Relaxed crystal structures

MgZnSe2 (Pmc21), relaxed in r2SCAN:
{"group": "Pmc2_1", "cell": {"a": 4.1, "b": 7.135, "c": 6.708}, "sites": [["Mg", "2a", 0, 0.1706, 0], ["Zn", "2b", 0.5, 0.3364, 0.5004], ["Se", "2a", 0, 0.1739, 0.6158], ["Se", "2b", 0.5, 0.3434, 0.1333]]}

CuMgZnAlSe4 (I-4), relaxed in r2SCAN:
{"group": "I-4", "cell": {"a": 5.737, "c": 11.186}, "sites": [["Cu", "2a", 0, 0, 0], ["Zn", "2b", 0, 0, 0.5], ["Mg", "2c", 0, 0.5, 0.25], ["Al", "2d", 0, 0.5, 0.75], ["Se", "8g", 0.2607, 0.2352, 0.1218]]}

CuMg8Zn6AlSe16 (I-42m), relaxed in r2SCAN:
{"group": "I-42m", "cell": {"a": 11.578, "c": 11.646}, "sites": [["Cu", "2a", 0, 0, 0], ["Al", "2b", 0, 0, 0.5], ["Zn", "4c", 0, 0.5, 0], ["Zn", "8i", 0.2466, 0.2466, -0.0013], ["Mg", "16j", 0.2491, 0.0039, 0.2462], ["Se", "8i", 0.1248, 0.1248, 0.1162], ["Se", "8i", 0.3782, 0.3782, 0.1169], ["Se", "16j", 0.3747, 0.1245, 0.3808]]}

CuMg8Zn6AlTe16 (I-42m), relaxed in r2SCAN:
{"group": "I-42m", "cell": {"a": 12.519, "c": 12.676}, "sites": [["Cu", "2a", 0, 0, 0], ["Al", "2b", 0, 0, 0.5], ["Zn", "4c", 0, 0.5, 0], ["Zn", "8i", 0.2461, 0.2461, -0.0007], ["Mg", "16j", 0.2494, 0.0048, 0.2466], ["Te", "8i", 0.123, 0.123, 0.1143], ["Te", "8i", 0.376, 0.376, 0.1173], ["Te", "16j", 0.3751, 0.1251, 0.382]]}

CuMg4Zn4Be6AlTe16 (I-4), relaxed in r2SCAN:
{"group": "I-4", "cell": {"a": 12.049, "c": 12.026}, "sites": [["Cu", "2a", 0, 0, 0], ["Al", "2b", 0, 0, 0.5], ["Be", "4f", 0, 0.5, -0.0165], ["Zn", "8g", 0.2464, 0.2457, -0.001], ["Be", "8g", 0.2604, 0.0066, 0.2476], ["Mg", "8g", 0.0034, 0.2473, 0.2466], ["Te", "8g", 0.1362, 0.1096, 0.1262], ["Te", "8g", 0.388, 0.3614, 0.128], ["Te", "8g", 0.3798, 0.123, 0.3674], ["Te", "8g", 0.1146, 0.3842, 0.3921]]}

CuMg7Zn8Be15AlTe32 (P-42m), relaxed in r2SCAN:
{"group": "P-42m", "cell": {"a": 11.952, "c": 11.94}, "sites": [["Cu", "1a", 0, 0, 0], ["Al", "1b", 0.5, 0.5, 0.5], ["Mg", "1c", 0, 0, 0.5], ["Be", "1d", 0.5, 0.5, 0], ["Mg", "2e", 0.5, 0, 0], ["Be", "2f", 0.5, 0, 0.5], ["Be", "4n", 0.2454, 0.2454, 0.0017], ["Be", "8o", 0.2445, 0.0016, 0.2409], ["Mg", "4n", 0.2444, 0.2444, 0.4968], ["Zn", "8o", 0.2429, 0.4961, 0.2404], ["Te", "4n", 0.1291, 0.1291, 0.1258], ["Te", "4n", 0.3732, 0.3732, 0.1095], ["Te", "8o", 0.3768, 0.1065, 0.3684], ["Te", "4n", 0.378, 0.378, 0.6316], ["Te", "4n", 0.1227, 0.1227, 0.6487], ["Te", "8o", 0.6431, 0.1269, 0.1242]]}

Mg4CuZn4AlSi10P20 (I-4), relaxed in r2SCAN:
{"group": "I-4", "cell": {"a": 12.246, "c": 10.461}, "sites": [["Cu", "2a", 0, 0, 0], ["Al", "2d", 0, 0.5, 0.75], ["Mg", "8g", 0.4005, 0.8004, -0.0009], ["Zn", "8g", 0.1, 0.1968, 0.247], ["Si", "2b", 0, 0, 0.5], ["Si", "2c", 0, 0.5, 0.25], ["Si", "8g", 0.4017, 0.7943, 0.4996], ["Si", "8g", 0.0978, 0.1969, 0.7565], ["P", "8g", 0.1507, 0.0449, 0.1187], ["P", "8g", 0.5663, 0.8475, 0.1304], ["P", "8g", 0.9637, 0.6482, 0.1291], ["P", "8g", 0.3635, 0.4469, 0.1289], ["P", "8g", 0.7625, 0.2483, 0.129]]}

CuMg4Zn12Be2AlTe20 (I-4), relaxed in r2SCAN:
{"group": "I-4", "cell": {"a": 13.708, "c": 12.275}, "sites": [["Cu", "2a", 0, 0, 0], ["Al", "2b", 0, 0, 0.5], ["Be", "2c", 0, 0.5, 0.25], ["Be", "2d", 0, 0.5, 0.75], ["Mg", "8g", 0.4014, 0.8048, 0.0018], ["Zn", "8g", 0.1044, 0.1991, 0.2447], ["Zn", "8g", 0.4034, 0.7997, 0.4976], ["Zn", "8g", 0.0927, 0.2042, 0.7563], ["Te", "8g", 0.1463, 0.0504, 0.1188], ["Te", "8g", 0.5535, 0.8605, 0.1359], ["Te", "8g", 0.9581, 0.6441, 0.1361], ["Te", "8g", 0.3554, 0.4503, 0.1293], ["Te", "8g", 0.756, 0.2513, 0.1271]]}

CuMg4Zn12Be2AlTe20 (P1), relaxed in r2SCAN:
{"group": "P1", "cell": {"a": 13.704, "b": 13.711, "c": 11.473, "alpha": 53.28, "beta": 53.31, "gamma": 89.96}, "sites": [["Cu", "1a", 0.0009, 0.0003, -0.0032], ["Zn", "1a", 0.501, 0.5015, -0.0011], ["Be", "1a", 0.7516, 0.2514, 0.5011], ["Be", "1a", 0.2498, 0.7462, 0.5006], ["Mg", "1a", 0.4026, 0.799, 0.0033], ["Mg", "1a", 0.6027, 0.2011, -0.006], ["Mg", "1a", 0.8031, 0.5963, 1.001], ["Mg", "1a", 0.1925, 0.4015, 1.0056], ["Zn", "1a", 0.8531, 0.9542, 0.4943], ["Zn", "1a", 0.6593, 0.557, 0.4893], ["Zn", "1a", 0.4417, 0.1465, 0.5045], ["Zn", "1a", 0.0478, 0.3463, 0.5078], ["Zn", "1a", 0.9035, 0.3021, 0.9954], ["Zn", "1a", 0.1011, 0.7017, 0.9935], ["Al", "1a", 0.298, 0.0963, 0.004], ["Zn", "1a", 0.6986, 0.8989, 0.0055], ["Zn", "1a", 0.3373, 0.4435, 0.5104], ["Zn", "1a", 0.1456, 0.0458, 0.5124], ["Zn", "1a", 0.9598, 0.6575, 0.4885], ["Zn", "1a", 0.5546, 0.8507, 0.4882], ["Te", "1a", 0.0283, 0.9315, 0.2372], ["Te", "1a", 0.7343, 0.8292, 0.2396], ["Te", "1a", 0.1682, 0.9707, 0.7617], ["Te", "1a", 0.0667, 0.2642, 0.7643], ["Te", "1a", 0.4179, 0.721, 0.2745], ["Te", "1a", 0.3111, 0.0053, 0.2708], ["Te", "1a", 0.9969, 0.5832, 0.7262], ["Te", "1a", 0.2781, 0.6908, 0.7236], ["Te", "1a", 0.8235, 0.5078, 0.2708], ["Te", "1a", 0.9035, 0.2209, 0.2725], ["Te", "1a", 0.7791, 0.1753, 0.7312], ["Te", "1a", 0.4889, 0.092, 0.7323], ["Te", "1a", 0.2269, 0.3223, 0.257], ["Te", "1a", 0.5154, 0.4204, 0.2594], ["Te", "1a", 0.5817, 0.7761, 0.7373], ["Te", "1a", 0.6824, 0.4874, 0.7388], ["Te", "1a", 0.6263, 0.1249, 0.2555], ["Te", "1a", 0.1204, 0.6207, 0.2509], ["Te", "1a", 0.379, 0.3718, 0.748], ["Te", "1a", 0.8739, 0.8799, 0.7473]]}
